Relaxed structures: I4/mmm Ba2PbO4(110) on R-3 CaPdF6(01-12)

2 cells of Ba2PbO4(110) on 3 of CaPdF6(01-12), with [1-1-1] along [20-2-1]; the film is strained by +4.8% and +2.3% in the plane and −2.7% along its normal. The learned potential PET-MAD placed the film on the substrate, for up to three pairs of terminations. DFT then relaxed up to 6 Å on each side of the interface, with the rest of the substrate held and the rest of the film rigid, and the same atoms of each slab alone.

The interface (24 Ba, 15 Ca, 90 F, 48 O, 12 Pb and 15 Pd atoms), relaxed in r2SCAN+rVV10:
204
Lattice="5.058 5.7043 0 -10.1161 5.7043 0 0 0 50.4" pbc="T T F"
F -6.681 5.679 7.159
F -1.623 5.679 7.159
F 3.435 5.679 7.159
F -3.2 3.657 8.151
F 1.858 3.657 8.151
F -9.078 6.283 8.176
F -4.02 6.283 8.176
F 1.038 6.283 8.176
F -3.2 9.361 8.151
Pd -7.537 5.327 8.792
Pd -2.479 5.327 8.792
Pd 2.579 5.327 8.792
Ca 0.094 2.443 8.919
Ca -4.964 8.148 8.919
Ca 0.094 8.148 8.919
F -1.777 1.287 9.435
F -6.002 4.363 9.403
F -0.944 4.363 9.403
F -6.835 6.991 9.435
F -1.777 6.991 9.435
F -6.002 10.067 9.403
F -8.384 4.961 10.507
F -3.326 4.961 10.507
F 1.732 4.961 10.507
F 0.887 2.137 10.949
F -4.171 7.841 10.949
F 0.887 7.841 10.949
F -1.529 2.762 11.944
F -6.587 8.467 11.944
F -1.529 8.467 11.944
F -5.749 5.86 11.994
F -0.691 5.86 11.994
F 4.367 5.86 11.994
Pd 0 1.829 12.617
Ca -7.587 4.681 12.617
Ca -2.529 4.681 12.617
Ca 2.529 4.681 12.617
Pd -5.058 7.533 12.617
Pd 0 7.533 12.617
F -4.369 3.507 13.229
F 0.689 3.507 13.229
F -4.369 9.211 13.229
F -8.572 6.613 13.276
F -3.514 6.614 13.276
F 1.544 6.613 13.276
F -0.855 1.52 14.301
F -5.913 7.224 14.301
F -0.855 7.224 14.301
F -6.732 4.38 14.695
F -1.674 4.38 14.695
F 3.384 4.38 14.695
F -4.073 4.991 15.719
F 0.985 4.991 15.719
F -4.073 10.695 15.719
F -3.218 2.394 15.767
F 1.84 2.394 15.767
F -3.218 8.098 15.767
Ca 0 1.219 16.379
Pd -2.529 4.071 16.379
Pd 2.529 4.071 16.379
Ca -5.058 6.923 16.379
Ca 0 6.923 16.379
Pd -2.529 9.776 16.379
F -0.985 3.152 17.039
F -6.899 5.749 16.992
F -1.84 5.749 16.992
F 3.218 5.749 16.992
F -6.043 8.856 17.039
F -0.985 8.856 17.039
F -3.384 3.762 18.064
F 1.674 3.762 18.064
F -3.384 9.467 18.064
F -9.261 6.623 18.458
F -4.203 6.623 18.458
F 0.855 6.623 18.458
F -1.544 1.529 19.482
F -5.747 4.636 19.53
F -0.689 4.636 19.53
F -6.602 7.233 19.482
F -1.544 7.234 19.482
F -5.747 10.34 19.53
Pd -0.013 0.616 20.135
Ca 2.518 3.467 20.115
Pd -5.059 6.308 20.127
Pd 0.011 6.315 20.148
Ca -2.517 9.162 20.138
Ca -2.483 3.468 20.228
F 0.695 2.283 20.747
F -4.348 7.973 20.703
F 0.728 7.987 20.74
F -3.522 5.387 20.796
F 1.566 5.404 20.769
F -8.626 5.393 20.938
F -5.932 6.004 21.799
F 4.165 6.081 21.809
F -0.756 5.997 21.874
F -1.602 8.721 22.133
F -6.572 9.114 22.097
F -1.371 3.18 22.299
F -4.138 9.217 22.906
F 1.977 7.08 23.239
F -3.676 3.947 23.341
F -8.082 7.261 23.266
F 1.4 4.121 23.407
Ca -9.565 5.693 23.437
F -3.071 6.67 23.553
Pd -2.611 8.52 23.807
Ca -5.151 5.557 23.889
Pd -7.162 8.817 23.895
Pd -2.22 2.893 23.998
Ca 0.197 5.924 24.048
F -7.357 4.724 24.091
F -5.705 7.684 24.345
F -0.712 1.804 24.6
F 3.975 4.649 24.575
F -1.011 7.888 24.731
F -1.375 4.418 24.869
F -3.547 8.418 25.484
F -3.223 2.773 25.646
F -7.659 8.448 25.73
O 1.285 5.41 25.911
O -5.44 5.314 26.063
Ba 0.4 3.134 27.316
Pb -6.405 6.745 27.3
Ba -3.229 5.13 27.397
O -8.384 5.886 27.398
Pb 1.211 6.785 27.434
Ba -1.871 8.958 27.423
Ba -5.823 10.482 27.368
O -0.965 6.404 27.699
O -4.555 7.844 27.677
O -1.735 1.552 27.78
O -4.281 2.902 28.518
O -7.28 8.338 28.541
O 1.424 5.256 28.926
O -5.84 5.529 28.984
O -5.702 10.491 30.231
Pb 2.386 3.907 30.267
Pb -5.086 3.978 30.277
Ba -8.261 6.03 30.29
Ba -4.575 7.649 30.348
O -1.999 8.71 30.278
Ba -1.996 1.858 30.369
O 0.449 2.871 30.437
O -3.12 4.928 30.372
Ba -0.72 6.042 30.388
O -5.756 5.362 31.781
O 1.831 5.362 31.781
O -7.023 8.213 31.778
O 0.564 8.213 31.778
O -1.857 2.042 33.263
Ba 0.608 3.157 33.263
Ba -3.262 4.718 33.263
O -8.39 5.831 33.259
O -0.803 5.831 33.259
Pb -6.388 6.791 33.262
Pb 1.199 6.791 33.262
O -4.386 7.746 33.263
Ba -1.921 8.861 33.263
Ba -5.791 10.423 33.263
O -5.759 5.361 34.743
O 1.828 5.361 34.743
O -7.021 8.214 34.745
O 0.567 8.214 34.745
Ba -1.998 1.866 36.228
O 0.462 2.979 36.224
Pb -5.124 3.939 36.227
Pb 2.463 3.939 36.227
O -3.121 4.894 36.227
Ba -8.244 6.009 36.228
Ba -0.657 6.009 36.228
Ba -4.527 7.571 36.228
O -2.067 8.683 36.224
O -5.65 10.598 36.227
O -5.756 5.362 37.71
O 1.831 5.362 37.71
O -7.023 8.213 37.707
O 0.564 8.213 37.707
Ba 0.618 3.176 39.17
Ba -3.321 4.824 39.169
Ba 4.266 4.824 39.169
Pb -6.397 6.816 39.247
Pb 1.19 6.816 39.247
Ba -1.911 8.88 39.17
O -1.816 1.948 39.256
O -8.402 5.871 39.261
O -0.815 5.871 39.261
O -4.346 7.652 39.256
O -4.598 2.799 40.394
O -7.128 8.504 40.394
O -5.85 5.561 40.954
O 1.737 5.561 40.954
Ba -1.951 1.886 42.101
O 0.44 3.237 42.131
Ba -8.257 5.901 42.101
Ba -0.67 5.901 42.101
Ba -4.48 7.59 42.101
O -2.089 8.941 42.131
Pb -5.051 3.776 42.235
Pb 2.536 3.776 42.235
O -3.267 4.996 42.153
O 4.32 4.996 42.153
O -6.823 7.763 43.203
O 0.764 7.763 43.203

The strained slab of I4/mmm Ba2PbO4(110) alone (24 Ba, 48 O and 12 Pb atoms), relaxed in r2SCAN+rVV10:
84
Lattice="5.058 5.7043 0 -10.1161 5.7043 0 0 0 30.24" pbc="T T F"
O -5.543 4.924 6.668
O 2.042 4.922 6.669
Pb -6.291 6.622 7.651
Pb 1.295 6.621 7.651
O -1.979 2.133 7.75
Ba 0.63 3.038 7.773
Ba -3.203 4.727 7.778
O -8.385 6.099 7.769
O -0.799 6.1 7.768
O -4.508 7.84 7.751
Ba -1.899 8.745 7.774
Ba -5.733 10.431 7.778
O -4.55 2.693 8.956
O -7.079 8.396 8.956
O -5.832 5.636 9.47
O 1.753 5.635 9.47
O 0.473 3.023 10.617
Pb -5.114 3.969 10.631
Pb 2.472 3.968 10.631
O -3.063 4.798 10.629
O -2.056 8.73 10.617
O -5.593 10.502 10.628
Ba -2.058 1.982 10.693
Ba -8.209 6.046 10.692
Ba -0.622 6.047 10.692
Ba -4.588 7.688 10.692
O -5.739 5.37 12.155
O 1.848 5.37 12.155
O -7.007 8.221 12.152
O 0.58 8.221 12.152
O -1.84 2.05 13.637
Ba 0.624 3.165 13.637
Ba -3.246 4.727 13.638
O -8.373 5.839 13.633
O -0.786 5.839 13.633
Pb -6.372 6.799 13.637
Pb 1.215 6.799 13.637
O -4.369 7.754 13.637
Ba -1.905 8.869 13.637
Ba -5.775 10.431 13.638
O -5.742 5.369 15.117
O 1.845 5.369 15.117
O -7.004 8.222 15.12
O 0.583 8.222 15.12
Ba -1.981 1.875 16.602
O 0.478 2.987 16.598
Pb -5.107 3.947 16.601
Pb 2.48 3.947 16.601
O -3.105 4.902 16.602
Ba -8.227 6.017 16.602
Ba -0.641 6.017 16.602
Ba -4.51 7.579 16.602
O -2.051 8.691 16.598
O -5.634 10.606 16.602
O -5.739 5.37 18.084
O 1.848 5.37 18.084
O -7.007 8.221 18.082
O 0.58 8.221 18.082
Ba 0.634 3.184 19.544
Ba -3.305 4.832 19.543
Ba 4.282 4.832 19.543
Ba -1.895 8.888 19.544
O -1.8 1.956 19.63
O -8.386 5.879 19.635
O -0.799 5.879 19.635
Pb -6.381 6.824 19.622
Pb 1.206 6.824 19.622
O -4.329 7.66 19.63
O -4.582 2.808 20.769
O -7.111 8.512 20.769
O -5.834 5.569 21.329
O 1.753 5.569 21.329
Ba -1.935 1.894 22.475
O 0.457 3.245 22.505
O -3.25 5.004 22.528
O 4.337 5.004 22.528
Ba -8.241 5.909 22.476
Ba -0.654 5.909 22.476
Ba -4.464 7.598 22.475
O -2.072 8.95 22.505
Pb -5.035 3.785 22.609
Pb 2.552 3.785 22.609
O -6.806 7.772 23.577
O 0.781 7.772 23.577
